Relaxed structures: P63/mmc Ti2AlN(0001) on R-3m Sb(0001)

9 cells of Ti2AlN(0001) on 4 of Sb(0001), with [2-1-10] along [1-210]; the film is strained by −3.0% and −3.0% in the plane and +1.8% along its normal. The learned potential PET-MAD placed the film on the substrate, for up to three pairs of terminations. DFT then relaxed up to 6 Å on each side of the interface, with the rest of the substrate held and the rest of the film rigid, and the same atoms of each slab alone.

The interface (18 Al, 18 N, 32 Sb and 36 Ti atoms), relaxed in r2SCAN+rVV10:
104
Lattice="8.6593 0 0 -4.3296 7.4992 0 0 0 40.32" pbc="T T F"
Sb 0.001 0.005 6.874
Sb 4.33 0.005 6.874
Sb -2.164 3.755 6.874
Sb 2.166 3.755 6.874
Sb 2.168 1.255 8.376
Sb 6.497 1.255 8.376
Sb 0.003 5.004 8.376
Sb 4.332 5.004 8.376
Sb 0.005 2.503 10.695
Sb 4.335 2.503 10.695
Sb -2.16 6.253 10.695
Sb 2.17 6.253 10.695
Sb 0 0 12.185
Sb 4.33 0 12.185
Sb -2.165 3.75 12.185
Sb 2.165 3.75 12.185
Sb 2.165 1.25 14.447
Sb 6.494 1.25 14.447
Sb 0 4.999 14.447
Sb 4.33 4.999 14.447
Sb 4.297 2.472 16.002
Sb -2.16 6.289 16.003
Sb 2.106 6.283 16.006
Sb -0.044 2.526 16.058
Sb 0.009 0.041 18.009
Sb -2.134 3.732 18.031
Sb 2.134 3.718 18.026
Sb 0.016 7.491 18.007
Sb 2.066 1.297 19.666
Sb 6.554 1.311 19.669
Sb -0.03 4.923 19.667
Sb 4.233 5.064 19.666
Ti -0.057 0.828 21.932
Ti -1.5 3.329 21.946
Ti 1.385 3.327 21.936
Ti 4.278 3.313 22.008
Ti -2.928 5.828 22.014
Ti 2.817 5.833 22.029
Ti 2.836 0.823 22.126
Ti 5.71 0.827 22.112
Ti -0.06 5.83 22.124
N -0.053 2.491 23.153
N 2.827 2.503 23.208
N 5.728 2.502 23.213
N -1.501 4.978 23.218
N 1.394 4.978 23.215
N 4.277 4.99 23.192
N -2.953 7.491 23.209
N 2.846 7.495 23.211
N -0.052 7.491 23.274
Ti 1.375 1.667 24.389
Ti 4.278 1.672 24.425
Ti 7.182 1.665 24.385
Ti -0.049 4.137 24.389
Ti 2.836 4.155 24.392
Ti 5.719 4.157 24.392
Ti -1.508 6.65 24.428
Ti 1.404 6.651 24.427
Ti 4.28 6.657 24.391
Al -0.054 0.826 26.668
Al 2.833 0.826 26.668
Al 5.719 0.826 26.668
Al -1.497 3.325 26.668
Al 1.39 3.325 26.668
Al 4.276 3.325 26.668
Al -2.94 5.825 26.668
Al -0.054 5.825 26.668
Al 2.833 5.825 26.668
Ti 1.389 1.658 28.902
Ti 4.275 1.658 28.902
Ti 7.162 1.658 28.902
Ti -0.054 4.158 28.902
Ti 2.832 4.158 28.902
Ti 5.719 4.158 28.902
Ti -1.498 6.658 28.902
Ti 1.389 6.658 28.902
Ti 4.275 6.658 28.902
N -0.054 2.492 30.096
N 2.832 2.492 30.096
N 5.719 2.492 30.096
N -1.498 4.992 30.096
N 1.389 4.992 30.096
N 4.275 4.992 30.096
N -2.941 7.492 30.096
N -0.054 7.492 30.096
N 2.832 7.492 30.096
Ti -0.053 0.824 31.291
Ti 2.833 0.824 31.291
Ti 5.72 0.824 31.291
Ti -1.497 3.324 31.291
Ti 1.39 3.324 31.291
Ti 4.276 3.324 31.291
Ti -2.94 5.824 31.291
Ti -0.053 5.824 31.291
Ti 2.833 5.824 31.291
Al 1.39 1.655 33.54
Al 4.276 1.655 33.54
Al 7.163 1.655 33.54
Al -0.053 4.155 33.54
Al 2.833 4.155 33.54
Al 5.72 4.155 33.54
Al -1.497 6.654 33.54
Al 1.39 6.654 33.54
Al 4.276 6.654 33.54

The strained slab of P63/mmc Ti2AlN(0001) alone (18 Al, 18 N and 36 Ti atoms), relaxed in r2SCAN+rVV10:
72
Lattice="8.6593 0 0 -4.3296 7.4992 0 0 0 25.6" pbc="T T F"
Ti -0.059 0.831 7.053
Ti 2.827 0.831 7.053
Ti 5.713 0.831 7.053
Ti -1.503 3.331 7.053
Ti 1.384 3.331 7.053
Ti 4.27 3.331 7.053
Ti -2.946 5.83 7.053
Ti -0.059 5.83 7.053
Ti 2.827 5.83 7.053
N -0.05 2.492 8.224
N 2.836 2.492 8.224
N 5.723 2.492 8.224
N -1.493 4.992 8.224
N 1.393 4.992 8.224
N 4.279 4.992 8.224
N -2.937 7.492 8.224
N -0.05 7.492 8.224
N 2.836 7.492 8.224
Ti 1.397 1.657 9.414
Ti 4.284 1.657 9.414
Ti 7.17 1.657 9.414
Ti -0.046 4.156 9.414
Ti 2.841 4.156 9.414
Ti 5.727 4.156 9.414
Ti -1.489 6.656 9.414
Ti 1.397 6.656 9.414
Ti 4.284 6.656 9.414
Al -0.052 0.828 11.681
Al 2.834 0.828 11.681
Al 5.721 0.828 11.681
Al -1.496 3.328 11.681
Al 1.391 3.328 11.681
Al 4.277 3.328 11.681
Al -2.939 5.828 11.681
Al -0.052 5.828 11.681
Al 2.834 5.828 11.681
Ti 1.39 1.661 13.914
Ti 4.276 1.661 13.914
Ti 7.163 1.661 13.914
Ti -0.053 4.161 13.914
Ti 2.833 4.161 13.914
Ti 5.72 4.161 13.914
Ti -1.496 6.661 13.914
Ti 1.39 6.661 13.914
Ti 4.276 6.661 13.914
N -0.053 2.495 15.108
N 2.833 2.495 15.108
N 5.72 2.495 15.108
N -1.496 4.995 15.108
N 1.39 4.995 15.108
N 4.277 4.995 15.108
N -2.94 7.495 15.108
N -0.053 7.495 15.108
N 2.833 7.495 15.108
Ti -0.052 0.827 16.303
Ti 2.834 0.827 16.303
Ti 5.721 0.827 16.303
Ti -1.495 3.327 16.303
Ti 1.391 3.327 16.303
Ti 4.278 3.327 16.303
Ti -2.939 5.826 16.303
Ti -0.052 5.826 16.303
Ti 2.834 5.826 16.303
Al 1.391 1.658 18.552
Al 4.277 1.658 18.552
Al 7.164 1.658 18.552
Al -0.052 4.157 18.552
Al 2.834 4.157 18.552
Al 5.721 4.157 18.552
Al -1.495 6.657 18.552
Al 1.391 6.657 18.552
Al 4.277 6.657 18.552
